Relaxed point defects in Ta3O6N (Cm)

Each is one defect in a periodic cell, named by the atoms that it adds and removes. Nearby atoms may have rearranged, and its site needn't be the most stable one. Unless it was free, the lattice is the bulk crystal's, which may come from another functional.

B in place of one N atom (BN8O54Ta27, charge +1, atomic moments summing to 0.7 μB), loosely relaxed in r2SCAN:
90
Lattice="0 11.564 0 -10.3618 5.782 0.0003 -5.9618 0 10.3267" pbc="T T T"
Ta -3.912 3.868 0.033
Ta -3.912 7.701 0.032
Ta -10.367 9.628 0.014
Ta -7.742 11.562 0.045
O -5.895 11.569 0.022
Ta -10.366 13.507 0.015
Ta -7.718 7.764 0.11
Ta -7.717 15.361 0.112
O -10.39 5.781 1.775
O -3.7 11.563 1.764
O -3.711 3.744 1.87
O -7.9 3.814 1.921
O -7.901 7.747 1.92
O -3.71 7.82 1.871
O -10.473 9.619 1.901
O -7.944 11.564 1.886
O -10.472 13.511 1.902
Ta -10.421 5.783 3.632
Ta -3.841 11.562 3.603
O -5.852 3.824 3.711
O -5.852 7.748 3.711
O -5.844 11.567 3.7
O -8.164 5.78 3.787
O -9.906 7.713 3.83
Ta -10.438 9.632 3.84
O -8.199 9.639 3.845
Ta -7.676 11.56 3.797
Ta -10.439 13.5 3.841
O -8.2 13.485 3.845
O -9.907 15.416 3.831
Ta -7.682 3.848 3.875
Ta -3.876 3.836 3.878
O -12.257 5.775 3.929
O -3.888 5.78 3.861
Ta -7.683 7.707 3.874
Ta -3.877 7.723 3.878
O -9.943 11.564 3.865
O -12.27 9.602 3.964
O -12.27 13.51 3.966
O -3.888 1.859 4.06
O -3.888 9.701 4.063
O -10.122 5.783 5.686
O -7.777 11.563 5.746
O -7.666 3.862 5.803
O -7.667 7.699 5.803
O -10.29 9.602 5.818
O -10.287 13.527 5.819
O -4.014 3.889 5.873
O -4.016 7.669 5.872
O -5.031 11.565 6.69
Ta -10.25 5.784 7.482
O -12.115 5.795 7.553
Ta -7.978 11.562 7.562
Ta -7.707 3.832 7.669
O -8.104 5.781 7.744
Ta -7.707 7.727 7.668
Ta -14.302 9.64 7.71
Ta -10.462 9.556 7.653
O -8.214 9.619 7.721
Ta -14.304 13.477 7.709
O -8.212 13.507 7.724
Ta -10.463 13.572 7.654
B -5.79 11.571 7.814
O -12.269 9.629 7.862
O -12.269 13.498 7.859
Ta -13.959 5.775 8.02
N -9.89 3.893 8.093
N -9.889 7.673 8.093
N -10.008 11.565 8.085
N -5.861 3.823 8.172
O -13.978 7.735 8.215
N -5.861 7.752 8.171
O -14.079 11.562 8.19
O -13.973 15.39 8.211
O -7.88 3.819 9.901
O -7.879 7.732 9.9
O -9.989 9.628 9.867
O -7.926 11.556 9.876
O -9.986 13.501 9.866
N -14.071 5.779 10.039
O -9.936 5.783 10.027
N -14.23 9.652 10.033
Ta -5.985 11.568 10.033
N -14.231 13.473 10.032
Ta -9.909 11.566 10.174
O -11.824 3.82 10.317
O -15.933 7.702 10.254
O -11.823 7.742 10.318
O -16.006 11.565 10.314
O -15.934 15.429 10.251

B in place of one N atom (BN8O54Ta27, charge -2), loosely relaxed in r2SCAN:
90
Lattice="0 11.564 0 -10.3618 5.782 0.0003 -5.9618 0 10.3267" pbc="T T T"
Ta -3.892 3.866 0.019
O -10.008 7.707 0.028
Ta -7.715 7.689 0.023
Ta -3.891 7.695 0.017
Ta -10.351 9.633 0.017
O -10.025 11.564 0.031
Ta -10.35 13.501 0.02
O -10.008 15.422 0.026
Ta -7.716 15.434 0.024
Ta -7.748 11.561 0.084
O -5.922 11.567 0.074
O -3.714 11.566 1.813
O -7.884 3.837 1.872
O -3.697 3.883 1.864
O -10.42 5.781 1.888
O -7.883 7.721 1.871
O -3.695 7.675 1.863
O -10.469 9.638 1.921
O -7.974 11.56 1.92
O -10.468 13.488 1.922
O -5.866 3.841 3.677
O -5.866 7.731 3.676
O -5.87 11.569 3.671
Ta -3.869 11.562 3.681
Ta -7.696 3.848 3.818
Ta -10.44 5.783 3.782
O -8.175 5.779 3.811
O -9.905 7.7 3.825
Ta -7.696 7.707 3.817
O -8.209 9.634 3.838
O -8.209 13.487 3.84
O -9.905 15.427 3.826
O -3.894 1.93 3.894
Ta -3.887 3.846 3.863
O -3.927 5.78 3.912
Ta -3.887 7.713 3.861
Ta -10.444 9.635 3.868
O -3.894 9.63 3.891
O -9.953 11.563 3.945
Ta -7.685 11.559 3.871
Ta -10.444 13.496 3.871
O -12.259 5.773 3.956
O -12.277 9.645 3.977
O -12.278 13.467 3.977
O -7.646 3.863 5.763
O -10.238 5.783 5.799
O -7.645 7.695 5.764
O -10.292 9.455 5.795
O -7.658 11.557 5.783
O -4.039 11.562 5.838
O -10.293 13.668 5.796
O -4.055 3.861 5.869
O -4.055 7.699 5.868
Ta -7.722 3.852 7.632
Ta -10.417 5.78 7.634
Ta -7.72 7.696 7.632
Ta -14.325 5.777 7.651
O -8.112 5.779 7.716
Ta -10.467 9.542 7.652
Ta -14.314 9.635 7.713
O -8.111 9.601 7.727
Ta -7.832 11.554 7.666
Ta -14.314 13.484 7.712
O -8.108 13.518 7.725
Ta -10.467 13.579 7.655
O -12.249 5.783 7.8
O -12.297 9.545 7.824
O -12.297 13.584 7.823
B -9.994 11.562 7.998
N -9.826 3.907 8.128
N -9.827 7.654 8.13
N -5.874 3.868 8.2
O -14.115 7.7 8.182
N -5.874 7.704 8.2
O -14.065 11.562 8.179
N -5.88 11.572 8.196
O -14.116 15.423 8.181
O -7.867 3.846 9.939
O -9.993 5.779 9.94
O -7.866 7.699 9.939
O -10.014 9.585 9.949
O -10.012 13.539 9.944
N -14.189 5.78 10.027
N -14.222 9.632 10.019
O -7.884 11.55 9.97
N -14.222 13.491 10.02
Ta -9.919 11.562 10.105
Ta -5.974 11.568 10.244
O -11.83 3.875 10.291
O -11.83 7.686 10.292

B in place of one N atom (BN8O54Ta27, charge +3, atomic moments summing to 0.6 μB), loosely relaxed in r2SCAN:
90
Lattice="0 11.564 0 -10.3618 5.782 0.0003 -5.9618 0 10.3267" pbc="T T T"
Ta -0.047 3.847 0.006
Ta -3.919 3.872 0.002
O -5.83 7.703 0.043
Ta -3.842 7.74 0.038
Ta -3.896 11.583 0
Ta -10.338 13.41 0.028
Ta -7.648 7.671 0.139
O -9.993 11.49 0.064
Ta -7.699 11.488 0.058
Ta -7.719 15.368 0.051
Ta -10.379 17.211 0.144
O -3.717 3.799 1.826
O -3.638 7.714 1.848
O -3.676 11.569 1.824
O -7.951 3.902 1.862
O -10.428 5.943 1.932
O -7.984 7.682 1.899
O -10.423 9.408 1.864
O -7.856 11.466 1.881
O -10.456 13.492 1.905
O -5.865 7.684 3.642
O -5.863 3.8 3.658
O -5.85 11.553 3.689
Ta -7.678 3.827 3.816
Ta -3.874 3.773 3.819
O -3.908 5.734 3.823
O -8.199 5.769 3.845
Ta -3.878 7.626 3.848
O -3.895 9.588 3.834
O -9.915 11.534 3.84
Ta -7.667 11.544 3.85
Ta -3.872 11.479 3.822
O -8.199 13.471 3.797
Ta -10.428 5.768 3.935
Ta -7.672 7.686 3.891
O -12.251 9.612 3.931
Ta -10.429 9.608 3.865
O -8.186 9.624 3.87
Ta -10.447 13.47 3.853
O -9.939 15.417 3.855
O -3.872 1.876 3.951
O -12.252 5.727 3.97
O -9.9 7.697 3.952
O -12.266 13.435 3.989
O -7.697 3.88 5.754
O -4.039 3.914 5.826
O -7.611 7.713 5.802
O -10.288 9.648 5.847
O -7.577 11.633 5.82
O -10.26 13.5 5.816
O -10.292 5.804 5.866
O -4.044 7.654 5.851
O -4.028 11.38 5.857
Ta -7.772 3.923 7.604
Ta -14.383 9.675 7.645
Ta -14.09 5.644 7.65
Ta -10.352 5.845 7.706
O -8.215 5.838 7.735
Ta -7.682 7.786 7.663
Ta -10.515 9.62 7.682
Ta -7.767 11.663 7.661
Ta -14.303 13.415 7.678
Ta -10.441 13.528 7.651
O -12.345 9.387 7.839
O -7.898 9.707 7.775
O -8.241 13.588 7.757
O -12.267 6.027 7.863
O -14.793 7.561 7.883
O -12.272 13.498 7.85
N -9.833 11.568 8.048
N -9.957 3.91 8.086
N -5.927 3.967 8.146
N -9.835 7.786 8.089
N -5.839 7.624 8.209
O -14.044 11.512 8.177
O -14.126 15.368 8.182
B -5.687 1.323 8.434
O -5.825 1.817 9.808
O -7.905 3.886 9.905
O -9.98 5.816 9.913
O -7.846 7.685 9.913
O -9.969 9.653 9.886
O -7.832 11.516 9.878
O -9.996 13.498 9.898
N -14.274 5.791 9.959
N -14.25 9.506 9.966
N -14.197 13.432 10.056
O -11.815 11.505 10.249
O -11.851 3.891 10.275
O -15.997 15.37 10.288

B in place of one N atom (BN8O54Ta27, charge -1, atomic moments summing to 0.7 μB), loosely relaxed in r2SCAN:
90
Lattice="0 11.564 0 -10.3618 5.782 0.0003 -5.9618 0 10.3267" pbc="T T T"
Ta -3.92 3.875 0.015
O -9.973 7.731 0.048
Ta -7.718 7.708 0.034
O -5.861 7.723 -0.001
Ta -3.91 7.715 0.009
Ta -10.358 9.633 0.004
O -10.023 11.574 0.012
Ta -3.944 11.576 0.007
Ta -10.359 13.519 0
Ta -7.753 11.57 0.072
Ta -7.734 15.428 0.055
O -10.471 5.791 1.83
O -3.692 7.717 1.845
O -3.778 11.572 1.845
O -7.898 3.847 1.895
O -3.704 3.845 1.851
O -7.88 7.717 1.887
O -10.507 9.673 1.914
O -7.905 11.577 1.912
O -10.486 13.499 1.907
O -5.878 3.863 3.715
Ta -10.446 5.789 3.694
O -5.874 7.708 3.716
O -3.934 1.921 3.847
Ta -7.704 3.856 3.846
O -8.212 5.785 3.817
O -3.92 5.775 3.834
O -9.931 7.721 3.838
Ta -7.704 7.711 3.825
Ta -10.454 9.642 3.839
O -8.22 9.639 3.828
O -3.936 9.628 3.822
O -5.877 11.569 3.783
Ta -10.453 13.501 3.839
O -8.219 13.497 3.849
O -9.929 15.423 3.846
Ta -3.889 3.842 3.864
O -12.276 5.771 3.896
Ta -3.889 7.701 3.85
O -9.949 11.573 3.881
Ta -7.703 11.564 3.88
Ta -3.874 11.552 3.854
O -12.284 9.617 3.992
O -12.283 13.492 3.973
O -7.683 3.869 5.789
O -10.299 5.797 5.757
O -7.686 7.718 5.778
O -10.287 9.634 5.818
O -3.872 11.521 5.844
O -7.766 11.554 5.796
O -10.324 13.523 5.818
O -4.026 3.848 5.863
O -4.015 7.702 5.855
Ta -10.334 5.8 7.585
Ta -7.729 7.735 7.642
Ta -7.733 3.839 7.657
Ta -14.096 5.751 7.689
O -8.141 5.788 7.725
Ta -14.297 9.619 7.714
Ta -10.436 9.63 7.662
O -8.216 9.631 7.73
Ta -7.863 11.578 7.681
Ta -14.305 13.472 7.704
Ta -10.452 13.529 7.662
O -8.276 13.527 7.708
O -12.259 9.682 7.84
O -12.279 13.488 7.866
O -12.132 5.861 7.957
B -5.835 11.845 8.017
N -9.906 3.883 8.101
N -9.878 7.716 8.098
N -9.968 11.582 8.111
N -5.879 3.826 8.178
O -13.959 7.745 8.201
N -5.876 7.737 8.168
O -14.112 11.561 8.173
O -14.026 15.403 8.17
O -7.88 3.83 9.899
O -7.873 7.733 9.9
O -10.003 9.644 9.912
O -7.94 11.529 9.936
O -9.996 13.504 9.921
N -14.171 5.781 9.996
O -9.93 5.792 9.962
N -14.227 9.648 10.023
N -14.229 13.494 10.014
Ta -5.973 11.588 10.117
O -11.837 3.863 10.316
O -11.873 11.573 10.307
O -15.95 15.426 10.312

Ru in place of one Ta atom (N9O54RuTa26, charge -3), loosely relaxed in r2SCAN:
90
Lattice="0 11.564 0 -10.3618 5.782 0.0003 -5.9618 0 10.3267" pbc="T T T"
O -5.962 3.77 0.012
O -5.964 7.796 0.016
O -10.025 11.567 0.024
Ta -3.775 11.566 0.02
Ta -7.9 7.694 0.087
Ta -7.687 11.564 0.053
Ta -7.898 15.429 0.09
O -3.73 3.861 1.827
O -3.731 7.705 1.826
O -7.946 3.854 1.932
O -10.279 5.782 1.883
O -7.951 7.703 1.931
O -10.478 9.665 1.927
O -7.865 11.562 1.912
O -3.729 11.563 1.853
O -10.479 13.467 1.925
O -5.873 3.852 3.716
Ta -10.402 5.784 3.687
O -5.873 7.727 3.714
O -3.913 1.932 3.819
Ta -3.873 3.85 3.832
O -3.925 5.782 3.813
Ta -3.873 7.712 3.832
Ta -10.432 9.641 3.84
O -3.913 9.632 3.819
O -5.85 11.57 3.755
Ta -10.432 13.493 3.837
Ta -7.696 3.849 3.883
O -12.255 5.775 3.897
O -8.166 5.78 3.865
O -9.914 7.733 3.878
Ta -7.697 7.71 3.88
O -8.195 9.642 3.856
O -9.916 11.566 3.89
Ta -7.669 11.562 3.868
Ta -3.831 11.563 3.92
O -8.196 13.484 3.856
O -9.914 15.398 3.878
O -12.272 9.637 3.988
O -12.272 13.48 3.986
O -7.695 3.843 5.811
O -4.028 3.865 5.84
O -10.233 5.782 5.761
O -7.695 7.715 5.809
O -4.029 7.7 5.84
O -10.268 9.649 5.827
O -7.69 11.563 5.817
O -10.271 13.484 5.825
O -3.948 11.563 5.856
Ta -10.426 5.783 7.574
Ta -7.757 3.85 7.699
O -12.24 5.783 7.7
O -8.186 5.779 7.72
Ta -7.757 7.704 7.695
Ta -14.319 9.644 7.704
Ta -10.437 9.65 7.669
O -8.161 9.625 7.738
Ta -7.73 11.558 7.712
Ta -14.317 13.481 7.705
Ta -10.436 13.48 7.667
O -8.167 13.499 7.739
Ta -14.312 5.78 7.771
O -12.266 9.638 7.804
O -12.266 13.485 7.804
N -9.936 3.853 8.101
N -5.894 3.905 8.147
N -9.933 7.711 8.1
N -5.894 7.667 8.148
O -14.079 11.563 8.14
N -9.904 11.565 8.089
N -5.862 11.576 8.101
O -14.139 15.392 8.148
O -14.139 7.734 8.152
O -7.914 3.89 9.892
N -13.914 5.781 9.894
O -10.077 5.783 9.919
O -7.914 7.669 9.893
O -9.981 9.639 9.9
O -7.858 11.556 9.905
O -9.98 13.488 9.905
N -14.224 9.67 9.98
N -14.218 13.457 9.98
Ru -16.04 5.785 10.204
Ta -10.019 3.853 10.312
Ta -5.992 3.857 10.321
Ta -10.021 7.712 10.313
Ta -5.994 7.708 10.317
O -16.016 7.78 10.284
O -11.818 11.564 10.279
O -16.003 15.35 10.282

Ru in place of one Ta atom (N9O54RuTa26, charge -1, atomic moments summing to 1.9 μB), loosely relaxed in r2SCAN:
90
Lattice="0 11.564 0 -10.3618 5.782 0.0003 -5.9618 0 10.3267" pbc="T T T"
Ta -0.015 3.845 -0.001
O -10.003 11.564 0.019
Ta -7.767 7.729 0.056
Ta -7.707 11.563 0.058
Ta -7.771 15.399 0.058
O -3.725 3.847 1.832
O -3.724 7.719 1.833
O -3.753 11.565 1.846
O -7.917 3.832 1.898
O -10.38 5.781 1.865
O -7.914 7.729 1.897
O -10.478 9.667 1.919
O -7.867 11.562 1.91
O -10.476 13.462 1.919
O -5.87 3.859 3.701
Ta -10.434 5.785 3.724
O -5.87 7.718 3.702
O -5.862 11.571 3.738
Ta -7.695 3.85 3.846
Ta -3.881 3.854 3.847
O -8.195 5.78 3.83
O -3.909 5.782 3.833
Ta -7.696 7.708 3.844
Ta -3.881 7.71 3.848
Ta -10.441 9.64 3.84
Ta -3.869 11.564 3.838
Ta -10.441 13.494 3.84
O -3.905 1.929 3.86
O -12.271 5.776 3.921
O -9.923 7.719 3.863
O -8.202 9.639 3.852
O -3.905 9.636 3.86
O -9.915 11.565 3.897
Ta -7.686 11.561 3.869
O -8.201 13.486 3.852
O -9.923 15.412 3.864
O -12.274 9.634 3.981
O -12.274 13.482 3.981
O -7.681 3.853 5.786
O -4.037 3.867 5.849
O -10.293 5.784 5.775
O -7.682 7.709 5.785
O -4.036 7.699 5.849
O -10.271 9.636 5.821
O -7.638 11.562 5.829
O -10.27 13.494 5.82
O -4.033 11.565 5.863
Ta -10.42 5.783 7.599
Ta -7.746 3.85 7.654
Ta -14.265 5.781 7.699
O -8.189 5.78 7.711
Ta -7.746 7.705 7.652
Ta -14.32 9.644 7.701
Ta -10.44 9.636 7.66
O -8.156 9.63 7.737
Ta -7.745 11.56 7.708
Ta -14.319 13.482 7.701
Ta -10.441 13.493 7.66
O -8.158 13.494 7.735
O -12.259 5.78 7.826
O -12.267 9.63 7.816
O -12.268 13.496 7.813
N -9.912 3.858 8.083
N -9.911 7.707 8.084
N -9.89 11.564 8.079
N -5.89 3.887 8.162
O -14.106 7.716 8.158
N -5.891 7.685 8.161
O -14.082 11.563 8.156
N -5.854 11.568 8.249
O -14.108 15.412 8.16
O -7.902 3.871 9.898
O -10.013 5.782 9.914
O -7.902 7.678 9.898
O -10.007 9.628 9.901
O -7.92 11.56 9.903
O -10.009 13.501 9.9
N -14.183 5.783 9.997
N -14.222 9.65 9.995
N -14.221 13.477 9.994
Ru -16.195 5.782 10.233
O -11.875 3.853 10.292
Ta -9.907 3.858 10.319
O -11.871 7.711 10.293
Ta -9.904 7.709 10.32
Ta -5.976 7.719 10.325
O -15.987 7.757 10.318
O -11.838 11.567 10.261
Ta -9.797 11.566 10.319
O -15.994 15.371 10.317

Ru in place of one Ta atom (N9O54RuTa26, charge +1, atomic moments summing to 2 μB), loosely relaxed in r2SCAN:
90
Lattice="0 11.564 0 -10.3618 5.782 0.0003 -5.9618 0 10.3267" pbc="T T T"
Ta -3.922 3.863 0.004
Ta -0.024 3.863 0.02
O -10.043 7.69 0.002
Ta -3.922 7.703 0.005
Ta -0.024 7.715 0.022
O -10.041 11.566 0.019
Ta -7.706 11.564 0.047
Ta -3.86 11.565 0.005
O -10.043 15.441 0.004
Ta -7.74 7.746 0.061
Ta -7.74 15.382 0.061
O -3.724 3.837 1.836
O -10.424 5.782 1.827
O -3.724 7.728 1.837
O -3.739 11.563 1.84
O -7.91 3.843 1.886
O -7.911 7.718 1.885
O -10.467 9.633 1.913
O -7.88 11.562 1.887
O -10.469 13.494 1.914
O -5.869 3.857 3.693
Ta -10.435 5.784 3.698
O -5.869 7.717 3.692
O -5.861 11.569 3.72
Ta -7.693 3.85 3.842
Ta -3.884 3.853 3.845
O -8.2 5.78 3.819
Ta -7.693 7.706 3.842
Ta -3.884 7.709 3.846
O -8.201 9.638 3.843
Ta -7.684 11.56 3.839
Ta -3.865 11.563 3.828
O -8.202 13.485 3.843
O -3.899 1.925 3.889
O -12.266 5.775 3.924
O -3.902 5.781 3.859
O -9.922 7.712 3.855
Ta -10.444 9.636 3.855
O -3.9 9.638 3.89
O -9.922 11.564 3.886
Ta -10.445 13.497 3.856
O -9.922 15.416 3.855
O -12.273 9.632 3.977
O -12.273 13.483 3.978
O -7.666 3.853 5.784
O -10.284 5.783 5.769
O -7.667 7.706 5.784
O -10.274 9.624 5.833
O -7.653 11.563 5.81
O -10.273 13.504 5.834
O -4.045 3.865 5.857
O -4.046 7.697 5.857
O -4.036 11.564 5.869
Ta -7.731 3.853 7.641
Ta -10.363 5.783 7.578
Ta -7.732 7.706 7.641
Ta -14.14 5.78 7.667
O -8.174 5.78 7.716
Ta -14.331 9.647 7.691
Ta -10.464 9.606 7.668
O -8.129 9.636 7.74
Ta -7.879 11.562 7.653
Ta -14.333 13.476 7.692
Ta -10.465 13.523 7.669
O -8.127 13.489 7.742
O -12.227 5.779 7.838
O -12.287 9.587 7.84
O -12.287 13.547 7.838
N -9.889 3.859 8.077
N -9.89 7.706 8.077
N -9.902 11.564 8.057
N -5.886 3.861 8.184
O -14.149 7.688 8.176
N -5.887 7.715 8.184
O -14.09 11.564 8.171
O -14.149 15.438 8.178
N -5.863 11.563 8.304
O -7.894 3.854 9.904
O -9.981 5.782 9.926
O -7.895 7.699 9.904
O -10 9.636 9.89
O -7.895 11.558 9.884
O -9.998 13.493 9.889
N -14.252 5.782 10.03
N -14.241 9.64 10.02
N -14.241 13.487 10.02
Ru -16.218 5.788 10.177
O -11.858 3.866 10.272
O -11.858 7.699 10.273
O -11.832 11.569 10.256

Ru in place of one Ta atom (N9O54RuTa26, charge +3), loosely relaxed in r2SCAN:
90
Lattice="0 11.564 0 -10.3618 5.782 0.0003 -5.9618 0 10.3267" pbc="T T T"
Ta -3.994 3.848 0.017
Ta -0.115 3.869 0.038
Ta -3.997 7.719 0.017
Ta -0.116 7.7 0.038
Ta -7.828 7.818 0.029
Ta -7.826 15.311 0.028
O -10.069 7.782 0.116
Ta -7.78 11.565 0.095
O -10.085 15.349 0.122
Ru -10.473 5.783 0.199
O -3.595 11.564 1.747
O -3.744 3.823 1.823
O -7.921 3.94 1.85
O -3.748 7.744 1.823
O -10.488 5.788 1.932
O -7.917 7.625 1.85
O -10.493 9.746 1.938
O -7.885 11.563 1.909
O -10.49 13.38 1.939
O -5.829 11.57 3.644
O -5.858 3.838 3.663
O -5.858 7.741 3.666
Ta -3.859 11.564 3.713
O -3.847 1.918 3.808
Ta -7.674 3.844 3.808
Ta -3.872 3.856 3.842
O -8.215 5.781 3.823
O -3.889 5.783 3.803
Ta -7.674 7.715 3.809
Ta -3.873 7.708 3.842
O -8.18 9.636 3.823
O -3.847 9.647 3.807
Ta -10.442 9.653 3.848
Ta -10.443 13.481 3.848
O -8.18 13.491 3.822
O -12.222 5.776 3.941
O -9.924 7.712 3.855
Ta -7.656 11.562 3.896
O -9.925 15.42 3.855
Ta -10.395 5.785 3.99
O -12.267 9.65 4.012
O -9.874 11.566 3.976
O -12.268 13.468 4.011
O -7.651 3.886 5.76
O -4.089 3.857 5.834
O -7.651 7.677 5.761
O -4.089 7.711 5.835
O -10.24 9.578 5.833
O -7.536 11.564 5.833
O -4.012 11.564 5.753
O -10.241 13.553 5.833
O -10.239 5.787 5.873
Ta -13.986 5.783 7.496
Ta -7.704 3.846 7.608
Ta -7.705 7.714 7.61
Ta -10.498 9.546 7.642
Ta -10.498 13.584 7.642
Ta -10.281 5.783 7.726
O -8.156 5.78 7.749
O -8.085 9.635 7.731
Ta -14.349 9.663 7.662
Ta -8.051 11.562 7.662
Ta -14.349 13.467 7.663
O -8.087 13.492 7.73
O -12.164 5.772 7.837
O -12.309 9.553 7.809
O -12.309 13.58 7.81
N -9.95 11.564 7.954
N -9.867 3.857 8.083
O -14.118 7.665 8.116
N -9.867 7.709 8.083
O -14.08 11.565 8.134
O -14.121 15.464 8.12
N -5.884 3.867 8.2
N -5.885 7.706 8.202
N -5.197 11.563 8.899
O -7.857 11.563 9.675
O -10.029 9.649 9.841
O -10.027 13.48 9.84
O -7.941 3.865 9.919
N -14.57 5.782 9.878
O -10.018 5.782 9.912
O -7.943 7.682 9.92
N -14.226 9.646 10.011
N -14.23 13.484 10.013
O -11.917 3.883 10.229
O -11.917 7.676 10.226
O -15.933 11.564 10.32
O -11.847 11.569 10.279
Ta -9.941 11.565 10.29

Ru in place of one Ta atom (N9O54RuTa26, charge -2, atomic moments summing to 1 μB), loosely relaxed in r2SCAN:
90
Lattice="0 11.564 0 -10.3618 5.782 0.0003 -5.9618 0 10.3267" pbc="T T T"
O -9.987 11.566 0.019
Ta -7.694 11.564 0.05
Ta -7.816 7.717 0.063
Ta -7.816 15.408 0.065
O -3.723 3.852 1.828
O -3.72 7.715 1.827
O -3.734 11.564 1.841
O -7.925 3.842 1.909
O -10.359 5.782 1.894
O -7.929 7.716 1.907
O -10.477 9.677 1.924
O -7.86 11.563 1.907
O -10.476 13.454 1.923
O -5.87 3.862 3.708
Ta -10.426 5.785 3.723
O -5.87 7.717 3.705
O -5.857 11.571 3.733
O -3.912 1.931 3.832
Ta -3.875 3.853 3.841
O -8.191 5.781 3.846
O -3.914 5.783 3.813
Ta -3.874 7.71 3.841
Ta -10.435 9.64 3.835
O -3.911 9.634 3.834
Ta -3.857 11.563 3.841
Ta -10.434 13.494 3.834
Ta -7.696 3.851 3.859
O -12.269 5.776 3.925
O -9.917 7.729 3.874
Ta -7.696 7.709 3.857
O -8.194 9.64 3.85
O -9.905 11.566 3.896
Ta -7.68 11.562 3.865
O -8.195 13.486 3.851
O -9.917 15.403 3.874
O -12.272 9.634 3.986
O -12.271 13.483 3.986
O -7.686 3.852 5.794
O -4.026 3.868 5.841
O -10.284 5.784 5.784
O -7.687 7.709 5.792
O -4.028 7.696 5.841
O -10.259 9.648 5.822
O -7.642 11.563 5.821
O -4.01 11.566 5.843
O -10.259 13.484 5.821
Ta -10.427 5.783 7.603
Ta -7.743 3.851 7.67
Ta -14.289 5.781 7.697
O -8.193 5.78 7.717
Ta -7.744 7.704 7.668
Ta -14.311 9.643 7.7
Ta -10.427 9.646 7.66
O -8.145 9.627 7.741
Ta -7.704 11.559 7.708
Ta -14.31 13.483 7.7
Ta -10.426 13.484 7.659
O -8.148 13.498 7.741
O -12.257 5.781 7.815
O -12.255 9.642 7.807
O -12.255 13.481 7.804
N -9.919 3.854 8.092
N -5.885 3.904 8.148
O -14.108 7.726 8.141
N -9.918 7.711 8.093
N -5.886 7.667 8.148
O -14.07 11.563 8.149
N -9.88 11.564 8.089
O -14.108 15.402 8.139
N -5.841 11.569 8.188
O -7.904 3.883 9.895
O -10.033 5.783 9.917
O -7.902 7.672 9.895
O -9.993 9.631 9.903
O -7.881 11.559 9.913
O -9.992 13.498 9.905
N -14.134 5.782 9.961
N -14.211 9.656 9.982
N -14.206 13.47 9.98
O -11.894 3.83 10.307
Ta -9.944 3.856 10.314
Ta -5.979 3.851 10.321
Ru -16.156 5.782 10.259
O -11.893 7.735 10.312
Ta -9.946 7.711 10.314
Ta -5.981 7.715 10.319
O -15.99 7.786 10.304
O -11.821 11.566 10.269
Ta -9.766 11.566 10.314
O -15.985 15.342 10.303

Ru in place of one Ta atom (N9O54RuTa26, charge +2, atomic moments summing to 1.1 μB), loosely relaxed in r2SCAN:
90
Lattice="0 11.564 0 -10.3618 5.782 0.0003 -5.9618 0 10.3267" pbc="T T T"
Ta -3.922 3.86 0.003
Ta -0.037 3.873 0.021
O -9.994 7.714 0.007
Ta -3.922 7.706 0.005
Ta -0.037 7.703 0.023
O -10.026 11.566 0.019
O -9.995 15.416 0.009
Ta -7.73 7.814 0.059
Ta -7.679 11.563 0.063
Ta -7.729 15.313 0.058
O -3.721 3.837 1.835
O -10.49 5.781 1.757
O -3.722 7.728 1.836
O -3.737 11.563 1.829
O -7.913 3.854 1.877
O -7.912 7.708 1.877
O -10.471 9.643 1.912
O -7.863 11.562 1.897
O -10.473 13.484 1.913
O -5.874 3.848 3.683
O -5.874 7.726 3.684
O -5.87 11.571 3.726
Ta -7.694 3.849 3.842
Ta -3.891 3.854 3.839
Ta -10.454 5.784 3.767
O -8.219 5.78 3.8
O -9.941 7.699 3.824
Ta -7.694 7.707 3.843
Ta -3.892 7.709 3.841
O -8.21 9.633 3.841
Ta -3.9 11.564 3.785
O -8.211 13.491 3.84
O -9.941 15.43 3.824
O -3.89 1.921 3.902
O -12.269 5.775 3.896
O -3.914 5.781 3.878
Ta -10.456 9.64 3.854
O -3.892 9.642 3.903
O -9.924 11.565 3.897
Ta -7.7 11.56 3.858
Ta -10.457 13.493 3.855
O -12.279 9.642 3.977
O -12.28 13.473 3.978
O -7.674 3.869 5.777
O -10.312 5.782 5.762
O -7.676 7.691 5.778
O -10.27 9.6 5.828
O -7.639 11.563 5.821
O -10.269 13.527 5.829
O -4.053 3.853 5.856
O -4.054 7.71 5.857
O -4.029 11.564 5.859
Ta -7.724 3.856 7.637
Ta -14.156 5.78 7.633
Ta -10.374 5.782 7.599
Ta -7.725 7.703 7.638
O -8.19 5.78 7.71
Ta -10.466 9.597 7.664
O -8.114 9.632 7.738
Ta -14.329 9.654 7.683
Ta -7.886 11.562 7.67
Ta -14.33 13.47 7.683
Ta -10.467 13.531 7.665
O -8.113 13.493 7.739
O -12.244 5.776 7.848
O -12.289 9.562 7.836
O -12.29 13.572 7.835
N -9.895 11.564 8.042
N -9.888 3.863 8.074
N -9.891 7.701 8.073
N -5.88 3.865 8.186
O -14.16 7.664 8.208
N -5.881 7.709 8.185
O -14.079 11.564 8.151
O -14.162 15.463 8.211
N -5.867 11.562 8.374
O -7.891 3.861 9.901
O -9.993 5.782 9.913
O -7.892 7.692 9.9
O -9.986 9.635 9.877
O -7.879 11.559 9.883
O -9.985 13.493 9.876
N -14.223 9.661 10.017
N -14.225 13.466 10.017
N -14.284 5.781 10.131
Ru -16.123 5.787 10.247
O -11.812 11.568 10.245
O -11.85 3.85 10.268
O -11.851 7.715 10.268
Ta -9.792 11.565 10.313
